Relaxed point defects in SiTe3O12Na2FH (Cm)

Each is one defect in a periodic cell, named by the atoms that it adds and removes. Nearby atoms may have rearranged, and its site needn't be the most stable one. Unless it was free, the lattice is the bulk crystal's, which may come from another functional.

One interstitial H atom (F4H5Na8O48Si4Te12, charge +1), loosely relaxed in r2SCAN:
81
Lattice="3.778 -7.1445 -5.7963 -3.778 -7.1445 5.7963 -11.6994 0 0.0907" pbc="T T T"
Si -7.923 -7.134 -5.683
O -4.297 -7.136 -5.344
O 0.985 -8.511 -3.877
O -8.286 -7.13 -3.907
O 0.994 -5.743 -3.876
O -4.869 -9.33 -3.843
O -4.845 -4.947 -3.833
Na -1.09 -5.371 -3.033
Te -3.962 -10.701 -2.839
Na -0.949 -9.061 -2.775
Te -9.805 -7.133 -2.796
Na -6.809 -8.811 -2.733
Na -6.817 -5.442 -2.75
F 0.219 -10.72 -1.865
O -3.075 -9.286 -1.852
O -8.925 -8.545 -1.812
F -5.642 -7.123 -1.837
O -8.925 -5.735 -1.807
O -3.066 -4.968 -1.839
O -5.474 -10.708 -1.722
O 0.38 -7.139 -1.748
O -5.468 -3.565 -1.715
F 0.101 -3.829 -1.492
H -10.712 -10.721 -1.153
H -4.882 -7.127 -1.219
H -10.664 -3.671 -0.916
H -0.636 -4.952 -0.549
O -1.17 -13.009 -0.366
O -1.196 -8.342 -0.372
O -3.595 -7.108 -0.355
O -7.016 -11.99 -0.309
O -9.465 -10.717 -0.311
O -7.007 -9.433 -0.316
O -1.135 -5.777 -0.327
O -7.045 -4.82 -0.324
O -9.511 -3.578 -0.302
O -7.045 -2.283 -0.321
O -1.175 -1.281 -0.348
Te -2.903 -12.472 0.036
Te -2.915 -8.947 0.046
Te -2.929 -1.77 0.043
Te -8.761 -12.518 0.087
Si -5.846 -10.705 0.059
Te -8.747 -8.919 0.079
Si -11.629 -7.22 0.131
Te -8.76 -5.395 0.089
Te -3.019 -5.302 0.063
Si -5.884 -3.539 0.067
Te -8.781 -1.742 0.086
O -4.671 -11.988 0.426
O -2.205 -10.701 0.396
O -4.684 -9.401 0.435
O -2.258 -3.571 0.411
O -4.693 -2.268 0.432
O -10.532 -12.988 0.472
O -10.525 -8.483 0.486
O -8.078 -7.149 0.455
O -10.538 -5.87 0.48
O -4.76 -4.859 0.464
O -10.55 -1.294 0.471
O -6.231 -3.534 1.842
O -6.203 -10.722 1.851
O -2.773 -8.529 1.917
O -12.064 -7.144 1.875
O -2.772 -5.76 1.896
O -8.621 -9.323 1.956
O -8.633 -4.943 1.953
Te -7.736 -10.7 2.949
Te -13.576 -7.145 3.005
Na -4.647 -9.15 3.121
Na -10.571 -8.833 3.084
Na -10.563 -5.451 3.096
Na -4.731 -5.273 3.053
O -6.839 -9.313 3.946
O -6.845 -4.959 3.937
O -12.702 -8.556 3.978
F -9.409 -7.144 3.957
O -3.4 -7.146 4.022
O -12.692 -5.739 3.975
H -8.647 -7.131 4.588
O -7.42 -7.124 5.447

One interstitial H atom (F4H5Na8O48Si4Te12, charge -1), loosely relaxed in r2SCAN:
81
Lattice="3.778 -7.1445 -5.7963 -3.778 -7.1445 5.7963 -11.6994 0 0.0907" pbc="T T T"
Si -7.93 -7.129 -5.678
O -4.297 -7.114 -5.321
O 1.009 -8.549 -3.887
O -8.296 -7.148 -3.923
O 0.947 -5.785 -3.887
O -4.854 -9.316 -3.83
O -4.878 -4.928 -3.832
Te 1.873 -7.16 -2.891
Na -6.801 -5.65 -2.872
Te -3.963 -10.7 -2.829
Na -0.942 -9.031 -2.744
Na -6.808 -8.851 -2.695
Na -0.954 -5.258 -2.73
F 0.219 -10.717 -1.863
O -3.097 -4.983 -1.859
F 0.249 -3.579 -1.857
O -3.074 -9.3 -1.843
O -8.935 -8.565 -1.812
F -5.636 -7.168 -1.786
O 0.347 -7.173 -1.751
O -8.964 -5.76 -1.824
O -5.492 -10.703 -1.695
O -5.433 -3.482 -1.683
H -4.851 -7.163 -1.157
H -10.707 -10.719 -1.139
H -7.411 -4.088 -1.104
H -10.657 -3.536 -1.149
O -7.008 -4.714 -0.487
O -1.228 -5.915 -0.38
O -1.149 -1.273 -0.368
O -1.179 -13.008 -0.34
O -7.039 -11.986 -0.31
O -9.519 -10.719 -0.306
O -7.039 -9.466 -0.305
O -1.194 -8.451 -0.348
O -3.681 -7.144 -0.33
O -9.476 -3.518 -0.325
O -7.012 -2.266 -0.313
Si -0.06 -7.181 0.024
Te -2.944 -5.342 0.04
Te -2.885 -1.791 0.032
Te -8.784 -12.514 0.087
Te -2.928 -12.48 0.051
Si -5.864 -10.72 0.068
Te -2.945 -8.953 0.064
Te -8.786 -8.924 0.085
Te -8.914 -5.439 0.131
Si -5.762 -3.466 0.108
Te -8.779 -1.725 0.099
O -4.708 -12.013 0.416
O -2.25 -10.716 0.435
O -4.714 -9.428 0.446
O -4.708 -4.825 0.431
O -2.239 -3.576 0.389
O -10.556 -12.978 0.489
O -10.558 -8.431 0.496
O -8.098 -7.172 0.462
O -10.68 -5.862 0.529
O -4.663 -2.223 0.476
O -10.548 -1.246 0.499
O -6.204 -10.73 1.846
O -6.215 -3.568 1.819
O -2.812 -8.517 1.931
O -12.108 -7.162 1.884
O -2.812 -5.75 1.918
O -8.639 -9.337 1.962
O -8.617 -4.94 1.988
Te -1.909 -7.132 2.919
Te -7.729 -10.703 2.952
Na -4.711 -9.064 3.043
Na -10.562 -8.733 3.045
Na -10.573 -5.448 3.133
Na -4.732 -5.257 3.068
O -6.825 -9.303 3.939
O -12.693 -8.51 3.988
F -9.372 -7.119 3.984
O -3.424 -7.126 4.043
O -12.717 -5.721 3.983
O -6.829 -4.957 3.955
H -8.591 -7.132 4.611
O -7.402 -7.142 5.43

One interstitial Si atom (F4H4Na8O48Si5Te12, charge +4), loosely relaxed in r2SCAN:
81
Lattice="3.778 -7.1445 -5.7963 -3.778 -7.1445 5.7963 -11.6994 0 0.0907" pbc="T T T"
Si -8.081 -7.473 -5.43
O -4.267 -7.069 -5.411
O 1.03 -5.791 -3.979
O -4.79 -9.251 -3.866
O 1.055 -8.555 -3.877
O -4.87 -4.907 -3.855
O -8.279 -7.153 -3.832
Te 1.849 -7.124 -2.853
Na -1.025 -5.402 -2.89
Na -0.837 -9.292 -2.804
Na -6.729 -8.809 -2.664
Na -6.784 -5.402 -2.631
F -0.022 -11.284 -1.893
O -2.962 -9.325 -1.903
F -5.589 -7.098 -1.879
O -8.973 -5.668 -1.853
O -3.061 -4.982 -1.913
F 0.167 -3.722 -1.944
O -8.865 -8.438 -1.762
O 0.326 -7.157 -1.79
O -5.457 -3.496 -1.778
O -5.402 -10.623 -1.748
H -4.799 -7.164 -1.293
Si 0.402 -12.65 -1.244
H -10.801 -3.602 -1.227
O -7.072 -11.858 -0.552
O -1.034 -13.159 -0.371
O -3.611 -7.197 -0.38
O -1.198 -5.907 -0.363
O -7.057 -4.765 -0.383
O -6.991 -2.222 -0.379
O -6.946 -9.332 -0.305
O -1.079 -8.481 -0.266
O -9.524 -3.451 -0.334
O -1.138 -1.477 -0.303
O -9.43 -10.555 -0.242
Te -2.97 -12.499 -0.038
Si -5.796 -10.661 0.01
Te -2.852 -8.986 -0.014
Te -2.941 -5.367 -0.025
Te -8.813 -5.24 0.023
Si -5.844 -3.533 -0.006
Te -8.659 -12.467 0.112
H -10.342 -10.412 0.074
Te -8.634 -8.7 0.13
Si -11.675 -7.105 0.072
Te -2.938 -1.882 0.059
Te -8.707 -1.724 0.071
O -4.733 -12.052 0.33
O -2.158 -10.797 0.298
O -4.726 -4.896 0.279
O -10.575 -12.708 0.37
O -10.545 -5.779 0.411
O -4.707 -2.256 0.429
O -4.599 -9.467 0.461
O -10.45 -8.356 0.483
O -7.989 -6.963 0.485
O -2.284 -3.631 0.457
O -10.438 -1.121 0.506
Na -6.065 -6.171 1.629
O -6.237 -10.775 1.758
O -2.884 -5.866 1.847
O -6.209 -3.609 1.762
O -2.702 -8.642 1.902
O -11.968 -7.026 1.908
O -8.631 -4.87 1.906
O -8.527 -9.231 1.968
Te -1.851 -7.194 2.749
Te -7.694 -10.679 2.946
Na -4.688 -9.237 2.917
Na -10.597 -5.338 2.939
Te -7.682 -3.535 2.91
Na -10.508 -8.757 3.081
O -6.764 -9.335 3.943
O -3.418 -7.068 3.942
F -9.417 -7.018 3.926
O -6.807 -5.034 3.857
O -12.684 -8.423 3.994
O -13.23 -5.556 4.054
H -8.665 -7.101 4.532
O -7.284 -7.178 5.37

One interstitial Si atom (F4H4Na8O48Si5Te12, charge +3, atomic moments summing to 0.9 μB), loosely relaxed in r2SCAN:
81
Lattice="3.778 -7.1445 -5.7963 -3.778 -7.1445 5.7963 -11.6994 0 0.0907" pbc="T T T"
Si -8.001 -7.37 -5.404
O -4.167 -7.175 -5.265
O 1.058 -5.781 -3.977
O -4.808 -9.318 -3.864
O 1.043 -8.546 -3.857
O -8.264 -7.137 -3.797
O -4.862 -4.889 -3.802
Te 1.854 -7.119 -2.852
Na -0.981 -5.35 -2.882
Na -0.84 -9.303 -2.819
Na -6.753 -8.85 -2.678
Na -6.771 -5.418 -2.613
F -0.063 -11.286 -1.905
O -2.952 -9.338 -1.92
F -5.59 -7.14 -1.902
O -3.029 -4.948 -1.927
F 0.182 -3.677 -1.917
O -8.888 -8.446 -1.762
O 0.334 -7.133 -1.783
O -8.971 -5.667 -1.847
O -5.448 -3.461 -1.77
O -5.384 -10.632 -1.742
H -4.78 -7.186 -1.332
H -10.769 -3.582 -1.207
O -6.962 -11.899 -0.491
O -3.591 -7.188 -0.46
O -1.117 -13.133 -0.43
O -1.19 -5.882 -0.376
O -7.044 -4.789 -0.378
O -9.496 -3.469 -0.363
O -6.993 -2.257 -0.39
O -6.985 -9.369 -0.322
O -1.082 -8.456 -0.285
O -9.51 -10.526 -0.205
O -1.119 -1.395 -0.24
Te -2.937 -5.352 -0.055
Te -2.946 -12.496 -0.042
Si -5.785 -10.653 0.016
Te -2.852 -8.972 -0.036
Te -8.804 -5.257 0.025
Si -5.834 -3.529 -0.013
H -10.415 -10.379 0.116
Te -8.672 -8.733 0.125
Si -11.68 -7.081 0.079
Te -2.912 -1.852 0.072
Te -8.701 -1.744 0.082
Te -8.569 -12.55 0.166
O -4.726 -4.891 0.231
O -10.704 -12.937 0.323
O -2.161 -10.773 0.282
O -4.684 -12.008 0.379
O -4.613 -9.419 0.436
O -10.55 -5.752 0.414
O -2.273 -3.616 0.448
O -4.684 -2.264 0.438
O -10.463 -8.305 0.517
O -7.997 -6.991 0.462
O -10.446 -1.201 0.513
Na -6.043 -6.188 1.575
O -6.217 -10.727 1.773
O -2.967 -5.91 1.769
O -6.2 -3.624 1.754
O -2.686 -8.651 1.884
O -12.004 -6.996 1.898
O -8.622 -4.902 1.908
O -8.521 -9.201 1.98
Te -1.892 -7.168 2.737
Na -4.666 -9.193 2.943
Te -7.675 -3.557 2.906
Te -7.685 -10.643 2.952
Na -10.578 -5.359 2.977
Na -10.521 -8.743 3.082
O -6.832 -5.045 3.849
O -3.505 -7.099 3.878
O -13.348 -5.557 3.938
O -6.741 -9.305 3.955
O -12.679 -8.35 4.021
F -9.411 -7.036 3.957
Si -3.392 -5.53 4.485
H -8.653 -7.114 4.57
O -7.328 -7.17 5.406

One interstitial Te atom (F4H4Na8O48Si4Te13, charge +4), loosely relaxed in r2SCAN:
81
Lattice="3.778 -7.1445 -5.7963 -3.778 -7.1445 5.7963 -11.6994 0 0.0907" pbc="T T T"
O -4.273 -7.148 -5.285
O 0.95 -8.48 -3.921
O -8.279 -7.206 -3.932
O 1.066 -5.708 -3.873
O -4.819 -4.988 -3.836
Na -1.064 -5.355 -3
Te -3.953 -10.729 -2.83
Te -9.795 -7.138 -2.789
Na -6.792 -5.452 -2.778
Te -3.963 -3.594 -2.843
Na -0.984 -8.988 -2.747
Na -6.72 -8.794 -2.523
F 0.166 -10.677 -1.872
O -3.094 -9.292 -1.869
F -5.614 -7.078 -1.877
O -8.938 -8.577 -1.826
O 0.383 -7.076 -1.761
O -8.865 -5.777 -1.775
O -3.028 -4.965 -1.826
O -5.477 -10.748 -1.736
O -5.442 -3.631 -1.689
F -0.201 -3.427 -1.713
H -9.497 -3.655 -1.395
H -10.776 -10.723 -1.164
H -4.879 -7.118 -1.238
O -1.206 -13.125 -0.388
O -1.244 -8.24 -0.418
O -9.481 -3.616 -0.416
O -7.042 -2.381 -0.395
O -6.978 -12.043 -0.295
O -9.508 -10.768 -0.311
O -7.044 -9.501 -0.323
O -3.662 -7.16 -0.339
O -6.986 -4.923 -0.292
O -1.078 -5.623 -0.225
O -1.143 -1.468 -0.243
Te -2.907 -8.964 0.03
Te -2.967 -5.431 0.034
Te -3.118 -1.687 0.022
Si -11.657 -14.21 0.112
Te -8.73 -12.517 0.087
Te -2.879 -12.415 0.055
Si -5.843 -10.73 0.059
Te -8.79 -8.994 0.077
Si -11.657 -7.152 0.122
Te -8.665 -5.554 0.147
Si -5.868 -3.613 0.068
Te -8.672 -1.71 0.09
Te -0.265 -3.246 0.154
O -2.122 -10.685 0.382
O -4.687 -9.417 0.393
O -2.263 -3.51 0.387
O -10.591 -1.442 0.369
O -10.466 -13.082 0.526
O -4.646 -11.98 0.456
O -10.54 -8.454 0.452
O -8.018 -7.269 0.51
O -10.494 -5.844 0.492
O -4.638 -4.803 0.508
O -4.794 -2.245 0.463
O -6.251 -3.559 1.826
O -6.21 -10.695 1.859
O -2.799 -8.541 1.915
O -12.063 -7.164 1.886
O -2.77 -5.765 1.915
O -8.728 -2.279 1.902
O -8.665 -9.393 1.956
O -8.629 -4.975 1.958
Na -5.027 -8.734 2.616
Na -10.627 -8.88 2.975
Te -13.586 -7.165 3
Na -4.717 -5.204 3.012
Na -10.543 -5.516 3.141
F -9.474 -7.235 3.934
O -6.871 -9.287 3.964
O -12.715 -8.587 4
O -12.684 -5.79 4.006
O -6.814 -4.961 3.954
O -3.408 -7.17 4.052
H -8.726 -7.118 4.537
O -7.417 -7.071 5.41

F in place of one O atom (F5H4Na8O47Si4Te12, charge +1), loosely relaxed in r2SCAN:
80
Lattice="3.778 -7.1445 -5.7963 -3.778 -7.1445 5.7963 -11.6994 0 0.0907" pbc="T T T"
O -4.356 -7.106 -5.346
O -8.293 -7.142 -3.965
O -4.849 -9.314 -3.858
O 1.002 -8.527 -3.91
O 1.009 -5.76 -3.906
O -4.887 -4.957 -3.89
Te -3.946 -10.707 -2.859
Te 1.893 -7.141 -2.909
Na -0.943 -9.026 -2.774
Na -0.959 -5.272 -2.799
Na -6.789 -8.831 -2.727
Na -6.765 -5.451 -2.622
F 0.22 -10.739 -1.908
O -3.057 -9.307 -1.875
O -3.092 -4.993 -1.891
F 0.199 -3.571 -1.912
O -8.913 -8.548 -1.836
F -5.612 -7.163 -1.832
O 0.378 -7.14 -1.787
O -8.915 -5.743 -1.831
O -5.491 -3.583 -1.751
O -5.451 -10.676 -1.737
H -10.713 -10.735 -1.21
H -4.85 -7.165 -1.201
H -10.746 -3.573 -1.189
O -1.166 -13.059 -0.382
O -6.925 -12.003 -0.38
O -1.164 -8.419 -0.363
O -3.627 -7.155 -0.355
O -1.184 -5.865 -0.374
O -1.206 -1.36 -0.404
O -9.461 -10.741 -0.321
O -7.03 -9.453 -0.332
O -7.045 -4.83 -0.33
O -9.512 -3.559 -0.315
O -7.038 -2.277 -0.329
Te -8.64 -12.473 0.034
Te -2.909 -12.481 0.016
Si -5.806 -10.688 0.044
Te -2.902 -8.962 0.023
Si -0.005 -7.139 -0.002
Te -2.932 -5.345 0.018
Te -2.964 -1.831 0.023
Si -0.116 -0.122 -0.031
Te -8.757 -8.888 0.073
Te -8.78 -5.367 0.072
Si -5.867 -3.573 0.051
Te -8.781 -1.768 0.071
F -10.543 -12.947 0.427
O -4.657 -11.983 0.425
O -2.195 -10.725 0.371
O -4.678 -9.405 0.435
O -8.073 -7.129 0.437
O -4.702 -4.872 0.404
O -2.26 -3.583 0.395
O -4.726 -2.269 0.414
O -10.533 -8.442 0.451
O -10.544 -5.849 0.466
O -10.532 -1.227 0.48
O -6.235 -10.736 1.812
O -6.213 -3.572 1.825
O -8.637 -9.339 1.938
O -2.775 -8.542 1.906
O -12.064 -7.131 1.886
O -2.793 -5.775 1.904
O -8.639 -4.933 1.941
Te -7.742 -10.716 2.939
Te -1.897 -7.152 2.891
Na -4.763 -9.054 2.957
Na -10.585 -5.479 2.991
Na -4.752 -5.264 2.969
Na -10.588 -8.836 3.05
O -6.874 -9.315 3.918
F -9.414 -7.142 3.946
O -6.846 -4.986 3.915
O -12.701 -8.536 3.978
O -3.398 -7.141 4.041
O -12.733 -5.72 3.992
H -8.649 -7.142 4.566
O -7.401 -7.149 5.431

F in place of one Na atom (F5H4Na7O48Si4Te12, charge -2), loosely relaxed in r2SCAN:
80
Lattice="3.778 -7.1445 -5.7963 -3.778 -7.1445 5.7963 -11.6994 0 0.0907" pbc="T T T"
O -4.318 -7.167 -5.318
O -8.305 -7.205 -3.965
O 1.011 -8.533 -3.885
O 0.989 -5.783 -3.897
O -4.881 -9.355 -3.824
O -4.861 -5.001 -3.825
Na -0.932 -9.058 -2.759
Na -6.772 -8.618 -2.752
Te -9.764 -7.136 -2.808
Na -0.945 -5.263 -2.764
Te -4.01 -3.621 -2.83
O -3.104 -9.317 -1.856
F 0.258 -3.601 -1.879
F 0.203 -10.737 -1.818
O -8.895 -8.559 -1.824
F -5.619 -7.086 -1.802
O 0.385 -7.147 -1.793
O -8.905 -5.76 -1.811
O -3.08 -5.019 -1.849
O -5.48 -10.747 -1.703
O -5.43 -3.547 -1.64
H -4.888 -7.117 -1.164
H -10.647 -3.598 -1.181
H -10.754 -10.739 -1.06
O -1.208 -13.07 -0.415
O -1.185 -8.421 -0.398
O -1.167 -5.878 -0.368
O -1.18 -1.315 -0.394
O -7.042 -12.019 -0.297
O -9.463 -10.732 -0.344
O -7.021 -9.458 -0.295
O -3.625 -7.165 -0.299
O -9.476 -3.591 -0.312
O -7.022 -2.311 -0.26
O -6.998 -4.874 -0.21
Te -2.924 -12.513 0.034
Te -2.911 -8.977 0.046
Te -2.914 -5.36 0.048
Te -2.921 -1.828 0.041
Si -0.01 -0.025 0
Te -8.801 -12.539 0.114
Si -5.869 -10.745 0.083
Te -8.774 -8.931 0.083
Si -11.687 -7.16 0.091
Te -8.742 -5.4 0.059
Si -5.851 -3.596 0.079
Te -8.766 -1.788 0.093
O -10.556 -13.043 0.334
O -2.25 -10.746 0.34
O -4.697 -12.041 0.439
O -10.531 -8.436 0.42
O -2.223 -3.594 0.409
O -4.685 -9.454 0.459
O -8.078 -7.169 0.469
O -10.527 -5.862 0.464
O -4.669 -4.88 0.483
O -4.68 -2.299 0.495
O -10.545 -1.329 0.457
O -6.234 -10.752 1.861
O -2.76 -8.561 1.911
O -12.064 -7.162 1.867
O -2.757 -5.77 1.923
O -6.203 -3.573 1.883
F -11.549 -10.835 2.006
O -8.628 -9.356 1.958
O -8.658 -4.965 1.957
Na -10.738 -9.18 2.967
Na -4.725 -9.085 3.022
Te -13.568 -7.169 2.997
Na -4.72 -5.264 3.037
Te -7.755 -3.594 2.95
Na -10.564 -5.556 3.077
O -6.85 -9.359 3.943
O -6.881 -5.017 3.927
O -12.698 -8.551 4.005
F -9.454 -7.28 3.952
O -3.424 -7.208 3.983
O -12.673 -5.778 3.985
H -8.692 -7.241 4.576
O -7.435 -7.175 5.439

F in place of one Na atom (F5H4Na7O48Si4Te12, charge -4), loosely relaxed in r2SCAN:
80
Lattice="3.778 -7.1445 -5.7963 -3.778 -7.1445 5.7963 -11.6994 0 0.0907" pbc="T T T"
O -4.315 -7.166 -5.305
O -8.302 -7.22 -3.981
O 1.012 -8.533 -3.888
O 0.973 -5.794 -3.905
O -4.903 -9.36 -3.836
O -4.873 -4.999 -3.825
Na -6.773 -8.607 -2.755
Te -9.765 -7.134 -2.816
Na -0.936 -5.256 -2.756
Te -4.011 -3.622 -2.83
Na -0.929 -9.06 -2.75
O -3.116 -9.302 -1.863
O -3.076 -5.022 -1.855
F 0.277 -3.598 -1.885
F 0.243 -10.733 -1.84
O -8.887 -8.562 -1.825
O 0.374 -7.155 -1.792
F -5.58 -7.108 -1.793
O -8.903 -5.779 -1.807
O -5.491 -10.75 -1.691
O -5.432 -3.546 -1.627
H -4.842 -7.128 -1.153
H -10.607 -3.594 -1.185
H -10.683 -10.737 -1.083
O -1.205 -13.081 -0.421
O -1.179 -8.404 -0.408
O -1.161 -5.879 -0.373
O -1.176 -1.308 -0.411
O -7.039 -12.011 -0.3
O -9.48 -10.733 -0.341
O -7.015 -9.462 -0.291
O -3.634 -7.158 -0.288
O -9.482 -3.587 -0.326
O -7.018 -2.322 -0.253
O -6.985 -4.876 -0.196
Te -2.927 -12.512 0.025
Te -2.91 -8.981 0.044
Te -2.913 -5.354 0.049
Te -2.923 -1.831 0.036
Si -0.015 -0.029 -0.013
Te -8.803 -12.545 0.112
Si -5.869 -10.745 0.084
Te -8.773 -8.933 0.086
Si -11.689 -7.155 0.082
Te -8.744 -5.4 0.051
Si -5.846 -3.592 0.089
Te -8.767 -1.784 0.079
O -10.571 -13.038 0.337
O -2.251 -10.752 0.301
O -4.709 -12.038 0.436
O -10.541 -8.438 0.413
O -2.214 -3.592 0.402
O -10.552 -1.319 0.439
O -4.696 -9.466 0.471
O -8.08 -7.173 0.475
O -10.535 -5.872 0.456
O -4.673 -4.864 0.494
O -4.688 -2.301 0.505
O -6.229 -10.756 1.851
O -2.759 -8.554 1.91
O -12.055 -7.148 1.85
O -2.752 -5.764 1.925
O -8.671 -4.954 1.947
O -6.197 -3.563 1.877
O -8.646 -9.367 1.956
F -11.799 -10.811 2.203
Na -10.756 -9.244 2.932
Na -4.715 -9.087 3.02
Te -13.559 -7.169 2.995
Na -4.709 -5.257 3.046
Te -7.759 -3.592 2.954
Na -10.551 -5.563 3.098
O -6.848 -9.361 3.934
O -6.881 -5.03 3.913
O -12.665 -8.522 4.008
F -9.426 -7.272 3.958
O -3.429 -7.203 3.988
O -12.669 -5.767 3.984
H -8.653 -7.234 4.585
O -7.445 -7.176 5.431

F in place of one H atom (F5H3Na8O48Si4Te12, charge -1, atomic moments summing to 0.9 μB), loosely relaxed in r2SCAN:
80
Lattice="3.778 -7.1445 -5.7963 -3.778 -7.1445 5.7963 -11.6994 0 0.0907" pbc="T T T"
Si -7.905 -7.144 -5.701
O -4.279 -7.144 -5.387
O 1.024 -8.53 -3.888
O -8.274 -7.144 -3.931
O 1.025 -5.758 -3.887
F -5.218 -7.146 -2.86
Na -0.938 -9.029 -2.771
Te -9.772 -7.145 -2.803
Na -0.937 -5.258 -2.771
Na -6.701 -8.74 -2.682
Na -6.704 -5.552 -2.686
F 0.246 -10.713 -1.893
O -3.068 -9.316 -1.874
O -3.068 -4.976 -1.876
F 0.247 -3.575 -1.892
O -8.905 -8.556 -1.819
O 0.395 -7.145 -1.787
O -8.905 -5.737 -1.817
O -5.454 -10.733 -1.714
O -5.454 -3.558 -1.714
F -6.309 -7.145 -1.264
H -10.674 -10.711 -1.176
H -10.674 -3.578 -1.175
O -1.16 -13.012 -0.374
O -1.165 -8.422 -0.378
O -1.165 -5.867 -0.378
O -1.16 -1.276 -0.375
O -6.999 -12.021 -0.308
O -9.473 -10.714 -0.347
O -7.037 -9.496 -0.284
O -3.595 -7.145 -0.292
O -7.036 -4.795 -0.283
O -9.471 -3.576 -0.346
O -7 -2.269 -0.308
Te -2.896 -12.473 0.036
Te -2.928 -8.928 0.018
Te -2.926 -5.362 0.018
Te -2.896 -1.815 0.037
Te -8.756 -12.52 0.076
Si -5.834 -10.727 0.072
Te -8.756 -8.911 0.081
Si -11.694 -7.144 0.09
Te -8.757 -5.38 0.082
Si -5.835 -3.562 0.073
Te -8.756 -1.768 0.074
O -10.526 -12.991 0.442
O -4.672 -12.028 0.43
O -2.216 -10.707 0.375
O -2.217 -3.581 0.374
O -4.674 -2.259 0.432
O -10.525 -1.297 0.439
O -4.672 -9.446 0.452
O -10.532 -8.446 0.455
O -8.114 -7.145 0.502
O -10.534 -5.841 0.457
O -4.668 -4.84 0.45
O -8.662 -11.988 1.905
O -6.189 -10.731 1.855
O -2.746 -8.544 1.909
O -12.046 -7.144 1.872
O -2.745 -5.745 1.91
O -6.19 -3.556 1.855
O -8.661 -2.302 1.905
O -8.611 -9.302 1.965
O -8.611 -4.986 1.964
Te -7.724 -10.705 2.948
Na -4.709 -9.046 3.002
Te -13.568 -7.145 2.983
Na -4.709 -5.243 3
Te -7.724 -3.585 2.951
Na -10.554 -8.826 3.084
Na -10.554 -5.464 3.084
O -6.836 -9.3 3.93
O -6.834 -4.994 3.927
O -12.678 -8.55 3.967
F -9.367 -7.145 3.978
O -3.391 -7.144 4.009
O -12.678 -5.744 3.971
H -8.601 -7.145 4.613
O -7.385 -7.145 5.453

F in place of one Si atom (F5H4Na8O48Si3Te12, charge +1, atomic moments summing to 1.7 μB), loosely relaxed in r2SCAN:
80
Lattice="3.778 -7.1445 -5.7963 -3.778 -7.1445 5.7963 -11.6994 0 0.0907" pbc="T T T"
O -3.982 -7.141 -5.502
O -6.458 -7.849 -5.101
O 1.069 -8.52 -3.961
O -4.79 -9.243 -3.852
O 0.981 -5.817 -3.928
O -4.89 -5.085 -3.897
O -8.119 -7.059 -3.481
Te -3.99 -3.654 -2.878
Te -3.956 -10.682 -2.847
Na -0.896 -9.018 -2.748
Te -9.763 -7.134 -2.749
Na -0.911 -5.252 -2.748
Na -6.816 -8.777 -2.609
Na -6.862 -5.442 -2.564
F 0.288 -10.718 -1.96
O -3.037 -9.306 -1.869
O -3.085 -5.053 -1.918
F 0.227 -3.511 -1.915
O -9.068 -8.699 -1.763
O 0.378 -7.175 -1.778
F -5.627 -7.117 -1.803
O -5.464 -10.603 -1.738
O -9.141 -5.552 -1.732
O -5.484 -3.696 -1.746
H -10.667 -10.785 -1.222
H -4.865 -7.138 -1.178
H -10.719 -3.474 -1.188
O -1.139 -1.587 -0.496
O -6.954 -11.935 -0.442
O -1.182 -8.427 -0.369
O -3.654 -7.156 -0.354
O -1.185 -5.893 -0.408
O -6.974 -2.372 -0.45
O -1.075 -12.527 -0.341
O -7.063 -9.429 -0.28
O -7.084 -4.871 -0.276
O -9.545 -10.871 -0.233
O -9.559 -3.427 -0.183
Te -8.607 -12.573 0.007
Te -2.947 -12.454 0.035
Si -5.844 -10.67 0.034
Te -2.926 -8.934 0.021
Si -0.016 -7.156 0.003
Te -2.927 -5.366 -0.015
Si -5.865 -3.652 0.047
Te -3.018 -1.87 0.023
Te -8.822 -8.936 0.099
Te -8.846 -5.353 0.119
Te -8.607 -1.732 0.058
F -0.941 -0.278 0.058
O -10.387 -13.754 0.168
O -2.268 -3.603 0.332
O -4.71 -12.013 0.4
O -4.697 -9.413 0.443
O -8.165 -7.145 0.415
O -4.694 -4.888 0.418
O -4.758 -2.284 0.426
O -2.286 -10.686 0.451
O -10.58 -8.47 0.517
O -10.597 -5.841 0.545
O -6.255 -10.77 1.802
O -2.736 -5.712 1.84
O -6.238 -3.565 1.813
O -2.789 -8.508 1.884
O -12.067 -7.174 1.876
O -8.688 -9.416 1.954
O -8.672 -4.904 1.973
Na -4.794 -9.044 2.873
Te -1.89 -7.108 2.853
Na -10.64 -8.853 2.985
Na -10.586 -5.473 2.996
Na -4.726 -5.217 2.966
F -9.357 -7.172 3.845
O -6.917 -9.382 3.911
O -3.43 -7.049 3.877
O -12.668 -5.708 3.924
O -6.896 -4.956 3.923
O -12.762 -8.511 4.007
H -8.562 -7.156 4.412
O -7.252 -7.156 5.302
